Relaxed structures from a DFT study of P2 adsorbed on Mo(110)

They can include metastable forms and reference structures, such as a clean host or a free molecule. Learned potentials proposed many of the starting structures, and made any amorphous part.

A slab (Mo64P2), relaxed in rev-vdW-DF2 with the first 32 atoms held:
66
Lattice="10.9074 0 0 -3.6358 10.2836 0 0 0 22.5" pbc="T T F"
Mo 0 0 6
Mo 2.727 0 6
Mo 5.454 0 6
Mo 8.181 0 6
Mo -0.909 2.571 6
Mo 1.818 2.571 6
Mo 4.545 2.571 6
Mo 7.272 2.571 6
Mo -1.818 5.142 6
Mo 0.909 5.142 6
Mo 3.636 5.142 6
Mo 6.363 5.142 6
Mo -2.727 7.713 6
Mo 0 7.713 6
Mo 2.727 7.713 6
Mo 5.454 7.713 6
Mo 0.909 1.285 8.226
Mo 3.636 1.285 8.226
Mo 6.363 1.285 8.226
Mo 9.089 1.285 8.226
Mo 0 3.856 8.226
Mo 2.727 3.856 8.226
Mo 5.454 3.856 8.226
Mo 8.181 3.856 8.226
Mo -0.909 6.427 8.226
Mo 1.818 6.427 8.226
Mo 4.545 6.427 8.226
Mo 7.272 6.427 8.226
Mo -1.818 8.998 8.226
Mo 0.909 8.998 8.226
Mo 3.636 8.998 8.226
Mo 6.363 8.998 8.226
Mo 9.996 2.54 10.449
Mo 3.638 5.173 10.449
Mo 2.743 7.74 10.431
Mo 7.254 10.256 10.431
Mo 2.717 0.003 10.466
Mo 5.442 0.013 10.464
Mo 8.171 0.003 10.464
Mo 1.811 2.576 10.484
Mo 4.531 2.591 10.479
Mo 7.266 2.571 10.461
Mo -1.805 5.121 10.48
Mo 0.916 5.137 10.485
Mo 6.368 5.141 10.461
Mo -2.716 7.7 10.463
Mo 0.01 7.711 10.467
Mo 5.463 7.71 10.463
Mo 0.847 1.21 12.634
Mo 6.347 1.295 12.61
Mo 9.074 1.276 12.589
Mo 5.452 3.862 12.598
Mo 8.184 3.85 12.596
Mo 4.561 6.437 12.588
Mo 7.283 6.418 12.611
Mo 1.876 6.5 12.634
Mo -1.802 8.968 12.594
Mo 0.89 9.028 12.593
Mo 3.632 9.002 12.581
Mo 6.367 8.993 12.582
Mo 3.64 1.284 12.656
Mo -0.037 3.775 12.702
Mo 2.769 3.938 12.698
Mo -0.92 6.432 12.653
P 2.026 2.344 14.36
P 0.689 5.382 14.362

A slab (Mo64P2), relaxed in rev-vdW-DF2 with the first 32 atoms held:
66
Lattice="10.9074 0 0 -3.6358 10.2836 0 0 0 22.5" pbc="T T F"
Mo 0 0 6
Mo 2.727 0 6
Mo 5.454 0 6
Mo 8.181 0 6
Mo -0.909 2.571 6
Mo 1.818 2.571 6
Mo 4.545 2.571 6
Mo 7.272 2.571 6
Mo -1.818 5.142 6
Mo 0.909 5.142 6
Mo 3.636 5.142 6
Mo 6.363 5.142 6
Mo -2.727 7.713 6
Mo 0 7.713 6
Mo 2.727 7.713 6
Mo 5.454 7.713 6
Mo 0.909 1.285 8.226
Mo 3.636 1.285 8.226
Mo 6.363 1.285 8.226
Mo 9.089 1.285 8.226
Mo 0 3.856 8.226
Mo 2.727 3.856 8.226
Mo 5.454 3.856 8.226
Mo 8.181 3.856 8.226
Mo -0.909 6.427 8.226
Mo 1.818 6.427 8.226
Mo 4.545 6.427 8.226
Mo 7.272 6.427 8.226
Mo -1.818 8.998 8.226
Mo 0.909 8.998 8.226
Mo 3.636 8.998 8.226
Mo 6.363 8.998 8.226
Mo 4.552 2.561 10.446
Mo 6.363 5.142 10.449
Mo 8.174 7.722 10.446
Mo 0.001 0.01 10.471
Mo 2.727 0 10.457
Mo 8.181 0 10.468
Mo 1.797 2.574 10.476
Mo 7.269 2.566 10.457
Mo 9.98 2.567 10.457
Mo 0.909 5.142 10.484
Mo 3.644 5.145 10.457
Mo 9.08 5.138 10.456
Mo 0.021 7.71 10.477
Mo 2.745 7.719 10.456
Mo 5.456 7.717 10.457
Mo 1.816 10.275 10.471
Mo 0.926 1.296 12.62
Mo 3.641 1.28 12.598
Mo 6.36 1.265 12.598
Mo 9.088 1.312 12.597
Mo 2.842 3.831 12.62
Mo 5.481 3.846 12.6
Mo 8.157 3.859 12.598
Mo 4.571 6.423 12.598
Mo 7.243 6.438 12.6
Mo -1.025 6.452 12.618
Mo -1.823 9.002 12.598
Mo 0.891 8.987 12.623
Mo 3.638 8.973 12.596
Mo 6.365 9.018 12.598
Mo -0.03 3.863 12.69
Mo 1.853 6.423 12.689
P 1.472 4.191 14.581
P 0.351 6.146 14.585
